Relaxed surfaces of ZnFe2 (I4/mmm)

Miller indices refer to the conventional cell with roughly a = 2.9 Å, c = 8.7 Å. A slab's termination, or an adsorbate's site, needn't be the most stable one. Unless it was free, the lattice is the bulk crystal's, which may come from another functional.

A (001) slab (8 Fe and 4 Zn atoms, net moment 20.9 μB), relaxed in r2SCAN+rVV10 with the first 4 atoms held:
12
Lattice="2.9691 0 0 0 2.9691 0 0 0 29.2879" pbc="T T F"
Fe 0 0 12.449
Zn 1.485 1.485 13.912
Fe 0 0 15.376
Fe 1.485 1.485 16.602
Fe 0 0 7.066
Fe 1.485 1.485 8.27
Zn 0 0 9.761
Fe 1.485 1.485 11.215
Zn 0 0 18.069
Fe 1.485 1.485 19.535
Fe 0 0 20.779
Zn 1.485 1.485 22.203

A (103) slab (12 Fe and 6 Zn atoms, net moment 31.8 μB), relaxed in r2SCAN+rVV10:
18
Lattice="2.9691 0 0 -1.4846 6.0895 0 0 0 24.3801" pbc="T T F"
Zn 1.484 3.94 7.048
Fe -0.001 6.063 7.148
Fe 0 1.875 7.155
Fe 1.484 5.759 9.034
Zn 1.484 1.741 9.217
Fe -0.001 3.823 9.169
Fe 1.485 3.581 11.138
Zn 0 5.663 11.137
Fe 0 1.655 11.255
Fe 1.485 1.412 13.125
Zn 0 3.494 13.243
Fe 1.484 5.576 13.242
Zn 0.001 1.326 15.163
Fe 0.001 5.334 15.211
Fe 1.485 3.398 15.346
Fe 1.485 1.192 17.225
Fe 0.001 3.094 17.232
Zn 1.485 5.217 17.332

A (105) slab (32 Fe and 16 Zn atoms, net moment 84.9 μB), relaxed in r2SCAN+rVV10:
48
Lattice="2.9691 0 0 0 17.0111 0 0 0 25.7374" pbc="T T F"
Zn 0 16.995 7.148
Fe 1.485 2.041 7.675
Fe 0 10.479 7.707
Fe 1.485 12.389 8.044
Fe 0 3.925 8.05
Zn 1.485 5.974 8.44
Zn 0 14.453 8.399
Fe 0 8.04 8.921
Fe 1.485 16.406 9.066
Fe 0 1.321 9.445
Fe 1.485 9.846 9.483
Zn 1.485 3.303 10.028
Zn 0 11.831 10.033
Fe 0 5.33 10.459
Fe 1.485 13.842 10.457
Fe 1.485 7.221 10.8
Fe 0 15.725 10.864
Zn 1.485 0.716 11.438
Zn 0 9.204 11.454
Fe 0 2.733 11.988
Fe 1.485 11.226 11.977
Fe 1.485 4.655 12.296
Fe 0 13.148 12.294
Zn 0 6.66 12.847
Zn 1.485 15.138 12.89
Fe 0 0.133 13.441
Fe 1.485 8.65 13.443
Fe 1.485 2.054 13.749
Fe 0 10.572 13.761
Zn 0 4.071 14.3
Zn 1.485 12.595 14.284
Fe 1.485 6.073 14.873
Fe 0 14.577 14.937
Fe 0 7.956 15.281
Fe 1.485 16.468 15.278
Zn 0 1.484 15.709
Zn 1.485 9.967 15.704
Fe 1.485 3.467 16.292
Fe 0 11.952 16.254
Fe 0 5.392 16.671
Fe 1.485 13.759 16.816
Zn 1.485 7.345 17.338
Zn 0 15.824 17.297
Fe 1.485 0.862 17.687
Fe 0 9.41 17.693
Fe 1.485 11.319 18.03
Fe 0 2.746 18.063
Zn 1.485 4.803 18.589
